Relaxed surfaces of ScLiTe2Pd2 (P-4m2)

Miller indices refer to the conventional cell with roughly a = 4.5 Å, c = 6.3 Å. A slab's termination, or an adsorbate's site, needn't be the most stable one. Unless it was free, the lattice is the bulk crystal's, which may come from another functional.

A (110) slab (5 Li, 10 Pd, 5 Sc and 10 Te atoms), relaxed in r2SCAN+rVV10:
30
Lattice="6.2006 0 0 0 6.3568 0 0 0 30.792" pbc="T T F"
Pd 4.69 1.665 8.039
Te 0.119 6.232 8.93
Te 2.969 3.329 8.995
Sc 0.038 3.229 9.132
Li 3.044 6.276 9.27
Pd 1.479 1.574 10.655
Pd 4.708 4.777 10.67
Te 3.099 0.004 12.248
Li 3.099 3.161 12.18
Te 6.19 3.166 12.223
Sc 6.2 6.353 12.191
Pd 4.721 1.583 13.815
Pd 1.478 4.755 13.799
Sc 0 3.171 15.396
Te 3.1 3.175 15.396
Te 0 6.344 15.396
Li 3.1 6.343 15.396
Pd 1.48 1.583 16.977
Pd 4.723 4.755 16.993
Te 3.102 0.004 18.544
Te 0.011 3.166 18.569
Li 3.101 3.161 18.612
Sc 0.001 6.353 18.601
Pd 4.722 1.574 20.137
Pd 1.493 4.777 20.122
Li 3.157 6.276 21.522
Sc 6.163 3.229 21.66
Te 3.232 3.329 21.797
Te 6.081 6.232 21.862
Pd 1.511 1.665 22.753

A (110) slab (5 Li, 10 Pd, 5 Sc and 10 Te atoms), relaxed in r2SCAN+rVV10 with the first 12 atoms held:
30
Lattice="6.2006 0 0 0 6.3568 0 0 0 29.2028" pbc="T T F"
Pd 4.717 1.589 12.218
Pd 1.484 4.768 12.218
Te 0 0 13.807
Li 3.1 0 13.807
Sc 0 3.178 13.807
Te 3.1 3.178 13.807
Pd 1.484 1.589 15.396
Pd 4.717 4.768 15.396
Sc 0 0 16.985
Te 3.1 0 16.985
Te 0 3.178 16.985
Li 3.1 3.178 16.985
Te 0 0 7.36
Te 3.1 3.178 7.406
Li 3.1 0 7.582
Sc 0 3.178 7.573
Pd 1.478 1.59 9.068
Pd 4.723 4.767 9.068
Sc 0 0 10.597
Te 0 3.178 10.647
Li 3.1 3.178 10.568
Te 3.1 0 10.655
Pd 4.737 1.561 18.549
Pd 1.464 4.796 18.549
Li 3.1 0 19.967
Sc 0 3.178 20.116
Te 3.1 3.178 20.131
Te 0 0 20.286
Pd 1.517 1.68 21.465
Pd 4.684 4.677 21.465

A (001) slab (6 Li, 12 Pd, 6 Sc and 12 Te atoms), relaxed in r2SCAN+rVV10 with the first 22 atoms held:
36
Lattice="6.3568 0 0 0 6.3568 0 0 0 33.5018" pbc="T T F"
Te 0 0 12.034
Li 3.178 0 12.034
Li 0 3.178 12.034
Te 3.178 3.178 12.034
Pd 4.768 1.589 13.651
Pd 1.589 4.768 13.651
Sc 0 0 15.134
Te 3.178 0 15.134
Te 0 3.178 15.134
Sc 3.178 3.178 15.134
Pd 1.589 1.589 16.618
Pd 4.768 4.768 16.618
Te 0 0 18.234
Li 3.178 0 18.234
Li 0 3.178 18.234
Te 3.178 3.178 18.234
Pd 4.768 1.589 19.851
Pd 1.589 4.768 19.851
Sc 0 0 21.335
Te 3.178 0 21.335
Te 0 3.178 21.335
Sc 3.178 3.178 21.335
Pd 4.768 1.589 7.835
Te 0.121 3.299 8.761
Te 3.058 6.236 8.761
Sc 3.11 3.246 9.051
Sc 0.068 6.289 9.051
Pd 1.589 1.589 10.459
Pd 4.768 4.768 10.459
Pd 1.589 1.589 22.804
Pd 4.768 4.768 22.804
Pd 1.589 4.768 23.527
Li 3.327 0.149 24.51
Te 6.227 0.13 24.487
Te 3.308 3.048 24.487
Li 6.208 3.029 24.51

A (100) slab (3 Li, 6 Pd, 3 Sc and 6 Te atoms), relaxed in r2SCAN+rVV10 with the first 6 atoms held:
18
Lattice="4.4949 0 0 0 6.2006 0 0 0 26.1373" pbc="T T F"
Sc 0 0 11.945
Pd 2.247 1.484 11.945
Te 0 3.1 11.945
Te 2.247 0 14.192
Li 2.247 3.1 14.192
Pd 0 4.717 14.192
Te 0 3.223 7.295
Sc 0 0.125 7.573
Pd 2.247 1.627 7.615
Te 2.247 0.014 9.67
Pd 0 4.731 9.7
Li 2.247 3.167 9.787
Pd 2.247 1.495 16.423
Te 0 3.103 16.422
Sc 0 0.031 16.493
Li 2.247 3.324 18.372
Pd 0 4.865 18.486
Te 2.247 0.136 18.817

A (112) slab (5 Li, 10 Pd, 5 Sc and 10 Te atoms), relaxed in r2SCAN+rVV10:
30
Lattice="6.3568 0 0 0 8.8801 0 0 0 23.8727" pbc="T T F"
Te 6.226 6.552 7.251
Te 0.044 2.065 7.464
Pd 1.541 4.441 7.61
Li 3.001 1.992 7.743
Sc 3.102 6.603 7.658
Pd 1.502 8.581 7.855
Te 3.247 4.29 9.646
Sc 0.044 4.288 9.651
Pd 4.828 6.469 9.673
Pd 4.816 2.119 9.799
Te 3.274 8.732 9.783
Li 6.298 8.736 9.871
Pd 1.665 4.229 11.837
Te 0.077 2.054 11.936
Sc 3.233 2.054 11.936
Te 0.078 6.494 11.936
Li 3.255 6.494 11.936
Pd 1.665 8.76 12.035
Li 6.298 4.252 14.002
Pd 4.816 1.989 14.074
Te 3.274 4.257 14.09
Pd 4.828 6.52 14.2
Sc 0.044 8.701 14.221
Te 3.247 8.699 14.226
Pd 1.502 4.408 16.017
Li 3.001 2.116 16.129
Sc 3.102 6.386 16.215
Pd 1.541 8.548 16.263
Te 0.044 2.044 16.409
Te 6.226 6.437 16.621

A (110) slab with H added as an adsorbate (1 H, 3 Li, 6 Pd, 3 Sc and 6 Te atoms, net moment 0.6 μB), relaxed in RPBE with the first 11 atoms held:
19
Lattice="6.3238 0 0 0 6.4861 0 0 0 24.6291" pbc="T T F"
Pd 1.54 4.792 6.787
Te 6.211 0.129 7.727
Te 3.293 3.097 7.77
Sc 6.288 3.205 7.929
Li 3.204 0.08 8.09
Pd 1.512 1.624 9.487
Pd 4.818 4.882 9.461
Sc 0 0.007 11.065
Te 0 3.267 11.065
Li 3.162 3.272 11.065
Te 3.162 6.481 11.065
Pd 4.793 1.62 12.626
Pd 1.522 4.893 12.662
Li 3.242 6.425 14.099
Te 3.137 3.209 14.249
Te 0.036 0.057 14.318
Sc 0.196 3.058 14.314
Pd 5.008 4.61 15.606
H 6.05 3.429 16.324

A (110) slab with H added as an adsorbate (1 H, 3 Li, 6 Pd, 3 Sc and 6 Te atoms), relaxed in RPBE with the first 11 atoms held:
19
Lattice="6.3238 0 0 0 6.4861 0 0 0 24.6291" pbc="T T F"
Pd 1.54 4.792 6.787
Te 6.211 0.129 7.727
Te 3.293 3.097 7.77
Sc 6.288 3.205 7.929
Li 3.204 0.08 8.09
Pd 1.512 1.624 9.487
Pd 4.818 4.882 9.461
Sc 0 0.007 11.065
Te 0 3.267 11.065
Li 3.162 3.272 11.065
Te 3.162 6.481 11.065
Pd 1.594 4.924 12.623
Pd 4.824 1.674 12.675
H 6.304 5.306 13.238
Pd 4.62 5.614 13.806
Sc 6.242 3.366 14.28
Li 2.371 0.63 14.397
Te 3.123 3.402 14.378
Te 6.084 0.779 15.386

A (110) slab with H added as an adsorbate (1 H, 3 Li, 6 Pd, 3 Sc and 6 Te atoms), relaxed in RPBE with the first 11 atoms held:
19
Lattice="6.3238 0 0 0 6.4861 0 0 0 24.6291" pbc="T T F"
Pd 1.54 4.792 6.787
Te 6.211 0.129 7.727
Te 3.293 3.097 7.77
Sc 6.288 3.205 7.929
Li 3.204 0.08 8.09
Pd 1.512 1.624 9.487
Pd 4.818 4.882 9.461
Sc 0 0.007 11.065
Te 0 3.267 11.065
Li 3.162 3.272 11.065
Te 3.162 6.481 11.065
Pd 4.958 1.618 12.724
Pd 1.55 4.825 12.672
Li 3.053 0.027 13.988
H 2.466 4.698 14.14
Sc 0.409 2.996 14.286
Pd 4.114 4.011 14.274
Te 5.922 6.028 14.275
Te 2.833 2.127 15.565

A (110) slab with H added as an adsorbate (1 H, 3 Li, 6 Pd, 3 Sc and 6 Te atoms, net moment 0.9 μB), relaxed in RPBE with the first 11 atoms held:
19
Lattice="6.3238 0 0 0 6.4861 0 0 0 24.6291" pbc="T T F"
Pd 1.54 4.792 6.787
Te 6.211 0.129 7.727
Te 3.293 3.097 7.77
Sc 6.288 3.205 7.929
Li 3.204 0.08 8.09
Pd 1.512 1.624 9.487
Pd 4.818 4.882 9.461
Sc 0 0.007 11.065
Te 0 3.267 11.065
Li 3.162 3.272 11.065
Te 3.162 6.481 11.065
Pd 4.816 1.622 12.652
Pd 1.508 4.902 12.689
Sc 0.004 3.223 14.187
Te 3.072 3.136 14.295
Te 0.056 0.087 14.358
Li 2.987 0.298 14.457
Pd 4.54 4.99 15.426
H 4.039 6.386 16.203

A (110) slab (3 Li, 6 Pd, 3 Sc and 6 Te atoms), relaxed in RPBE with the first 11 atoms held:
18
Lattice="6.3238 0 0 0 6.4861 0 0 0 24.6291" pbc="T T F"
Pd 1.54 4.792 6.787
Te 6.211 0.129 7.727
Te 3.293 3.097 7.77
Sc 6.288 3.205 7.929
Li 3.204 0.08 8.09
Pd 1.512 1.624 9.487
Pd 4.818 4.882 9.461
Sc 0 0.007 11.065
Te 0 3.267 11.065
Li 3.162 3.272 11.065
Te 3.162 6.481 11.065
Pd 4.813 1.626 12.644
Pd 1.505 4.882 12.669
Li 3.123 0.078 14.041
Sc 0.033 3.212 14.199
Te 0.115 0.137 14.404
Te 3.029 3.106 14.359
Pd 4.781 4.803 15.332
